Relaxed crystal structures

LaZr2N3 (P-3m1), relaxed in r2SCAN:
{"group": "P-3m1", "cell": {"a": 3.323, "c": 8.604}, "sites": [["La", "1a", 0, 0, 0], ["N", "2d", "1/3", "2/3", 0.2109], ["Zr", "2d", "2/3", "1/3", 0.3418], ["N", "1b", 0, 0, 0.5]]}

LaZr2N3 (Immm), relaxed in r2SCAN:
{"group": "Immm", "cell": {"a": 3.33, "b": 10.299, "c": 4.882}, "sites": [["La", "2a", 0, 0, 0], ["Zr", "4g", 0, 0.332, 0], ["N", "2c", 0.5, 0.5, 0], ["N", "4h", 0, 0.3102, 0.5]]}

HfZr2N2Te (P63/mmc), relaxed in r2SCAN:
{"group": "P6_3/mmc", "cell": {"a": 3.342, "c": 18.992}, "sites": [["Hf", "2a", 0, 0, 0], ["Te", "2b", 0, 0, 0.25], ["Zr", "4f", "1/3", "2/3", 0.1352], ["N", "4f", "1/3", "2/3", 0.5635]]}

HfZr2N2S (P63/mmc), relaxed in r2SCAN:
{"group": "P6_3/mmc", "cell": {"a": 3.266, "c": 17.737}, "sites": [["Hf", "2a", 0, 0, 0], ["S", "2b", 0, 0, 0.25], ["Zr", "4f", "1/3", "2/3", 0.1474], ["N", "4f", "1/3", "2/3", 0.5691]]}

BaZr4N5 (C2/m), relaxed in r2SCAN:
{"group": "C2/m", "cell": {"a": 10.985, "b": 3.271, "c": 9.078, "beta": 115.87}, "sites": [["Ba", "2a", 0, 0, 0], ["Zr", "4i", 0.1686, 0, 0.7352], ["Zr", "4i", 0.3913, 0, 0.5954], ["N", "4i", 0.2143, 0, 0.3317], ["N", "4i", 0.5896, 0, 0.8206], ["N", "2c", 0, 0, 0.5]]}

SrZr4N5 (C2/m), relaxed in r2SCAN:
{"group": "C2/m", "cell": {"a": 11.074, "b": 3.286, "c": 8.204, "beta": 119.67}, "sites": [["Sr", "2a", 0, 0, 0], ["Zr", "4i", 0.1975, 0, 0.7936], ["Zr", "4i", 0.4008, 0, 0.5954], ["N", "4i", 0.2092, 0, 0.3187], ["N", "4i", 0.6158, 0, 0.8861], ["N", "2c", 0, 0, 0.5]]}

BaZr3N4 (R-3m), relaxed in r2SCAN:
{"group": "R-3m", "cell": {"a": 3.308, "c": 35.137}, "sites": [["Ba", "3a", 0, 0, 0], ["Zr", "3b", 0, 0, 0.5], ["Zr", "6c", 0, 0, 0.2433], ["N", "6c", 0, 0, 0.3926], ["N", "6c", 0, 0, 0.1294]]}

La2Zr3N4 (R-3m), relaxed in r2SCAN:
{"group": "R-3m", "cell": {"a": 3.322, "c": 45.243}, "sites": [["Zr", "3a", 0, 0, 0], ["Zr", "6c", 0, 0, 0.392], ["La", "6c", 0, 0, 0.2115], ["N", "6c", 0, 0, 0.3045], ["N", "6c", 0, 0, 0.0842]]}

Sc2Zr3N4 (R-3m), relaxed in r2SCAN:
{"group": "R-3m", "cell": {"a": 3.242, "c": 39.623}, "sites": [["Zr", "3a", 0, 0, 0], ["Zr", "6c", 0, 0, 0.4002], ["Sc", "6c", 0, 0, 0.2034], ["N", "6c", 0, 0, 0.3008], ["N", "6c", 0, 0, 0.1008]]}

Y2Zr3N4 (R-3m), relaxed in r2SCAN:
{"group": "R-3m", "cell": {"a": 3.33, "c": 41.196}, "sites": [["Zr", "3a", 0, 0, 0], ["Zr", "6c", 0, 0, 0.3966], ["Y", "6c", 0, 0, 0.2061], ["N", "6c", 0, 0, 0.3026], ["N", "6c", 0, 0, 0.0939]]}

SrZr4N5 (C2/m), relaxed in PBEsol:
{"group": "C2/m", "cell": {"a": 10.988, "b": 3.261, "c": 8.134, "beta": 119.74}, "sites": [["Sr", "2a", 0, 0, 0], ["Zr", "4i", 0.1987, 0, 0.7941], ["Zr", "4i", 0.4013, 0, 0.5966], ["N", "4i", 0.2087, 0, 0.3184], ["N", "4i", 0.6154, 0, 0.8866], ["N", "2c", 0, 0, 0.5]]}

Zr2NbN3 (P-3m1), relaxed in PBEsol:
{"group": "P-3m1", "cell": {"a": 3.18, "c": 7.759}, "sites": [["Nb", "1a", 0, 0, 0], ["N", "2d", "1/3", "2/3", 0.16], ["Zr", "2d", "2/3", "1/3", 0.3277], ["N", "1b", 0, 0, 0.5]]}

Ba4Zr15N20 (P-1), relaxed in r2SCAN:
{"group": "P-1", "cell": {"a": 5.699, "b": 8.698, "c": 12.329, "alpha": 72.4, "beta": 98.87, "gamma": 109.12}, "sites": [["Ba", "2i", 0.5943, 0.1893, -0.0002], ["Ba", "2i", 0.1888, 0.3787, -0.0003], ["Zr", "1b", 0, 0, 0.5], ["Zr", "2i", 0.5995, 0.2007, 0.5004], ["Zr", "2i", 0.1992, 0.3997, 0.5003], ["Zr", "2i", 0.7087, 0.8927, 0.2678], ["Zr", "2i", 0.3005, 0.0899, 0.2688], ["Zr", "2i", 0.9006, 0.294, 0.2688], ["Zr", "2i", 0.499, 0.491, 0.2694], ["Zr", "2i", 0.1031, 0.6952, 0.269], ["N", "2i", 0.3633, 0.928, 0.1803], ["N", "2i", 0.9559, 0.1302, 0.1814], ["N", "2i", 0.5561, 0.3296, 0.1747], ["N", "2i", 0.1566, 0.5307, 0.1747], ["N", "2i", 0.7535, 0.7252, 0.1809], ["N", "2i", 0.0524, 0.845, 0.3879], ["N", "2i", 0.651, 0.0453, 0.3889], ["N", "2i", 0.2522, 0.2455, 0.3881], ["N", "2i", 0.8512, 0.4434, 0.3882], ["N", "2i", 0.4517, 0.6445, 0.3885]]}

AcZr2N3 (P-3m1), relaxed in r2SCAN:
{"group": "P-3m1", "cell": {"a": 3.358, "c": 8.801}, "sites": [["Ac", "1a", 0, 0, 0], ["N", "2d", "1/3", "2/3", 0.2202], ["Zr", "2d", "2/3", "1/3", 0.3457], ["N", "1b", 0, 0, 0.5]]}

AcZr2N3 (P63mc), relaxed in r2SCAN:
{"group": "P6_3mc", "cell": {"a": 3.346, "c": 17.672}, "sites": [["Ac", "2b", "1/3", "2/3", 0], ["N", "2a", 0, 0, 0.1091], ["Zr", "2b", "1/3", "2/3", 0.6762], ["N", "2b", "1/3", "2/3", 0.2463], ["Zr", "2a", 0, 0, 0.3289], ["N", "2b", "1/3", "2/3", 0.3988]]}

AcZr2N3 (Immm), relaxed in r2SCAN:
{"group": "Immm", "cell": {"a": 3.557, "b": 4.483, "c": 11.467}, "sites": [["Ac", "2a", 0, 0, 0], ["Zr", "4i", 0, 0, 0.3135], ["N", "2c", 0.5, 0.5, 0], ["N", "4j", 0.5, 0, 0.1948]]}

SrZr4N5 (R-3m), relaxed in PBEsol:
{"group": "R-3m", "cell": {"a": 3.262, "c": 41.277}, "sites": [["Sr", "3a", 0, 0, 0], ["Zr", "6c", 0, 0, 0.4044], ["Zr", "6c", 0, 0, 0.198], ["N", "6c", 0, 0, 0.2903], ["N", "6c", 0, 0, 0.1034], ["N", "3b", 0, 0, 0.5]]}

LaZr2N3 (Immm), relaxed in PBEsol:
{"group": "Immm", "cell": {"a": 3.439, "b": 4.43, "c": 11.266}, "sites": [["La", "2a", 0, 0, 0], ["Zr", "4i", 0, 0, 0.314], ["N", "2c", 0.5, 0.5, 0], ["N", "4j", 0.5, 0, 0.1907]]}

LaZr2N3 (P63/mmc), relaxed in r2SCAN:
{"group": "P6_3/mmc", "cell": {"a": 3.32, "c": 17.228}, "sites": [["La", "2b", 0, 0, 0.25], ["Zr", "4f", "1/3", "2/3", 0.078], ["N", "2a", 0, 0, 0], ["N", "4f", "1/3", "2/3", 0.6458]]}

LaZr2N3 (P63/mmc), relaxed in r2SCAN:
{"group": "P6_3/mmc", "cell": {"a": 3.313, "c": 34.574}, "sites": [["Zr", "2a", 0, 0, 0], ["Zr", "2b", 0, 0, 0.25], ["Zr", "4f", "1/3", "2/3", 0.1729], ["La", "4f", "1/3", "2/3", 0.5863], ["N", "4f", "1/3", "2/3", 0.0353], ["N", "4e", 0, 0, 0.1387], ["N", "4f", "1/3", "2/3", 0.7096]]}
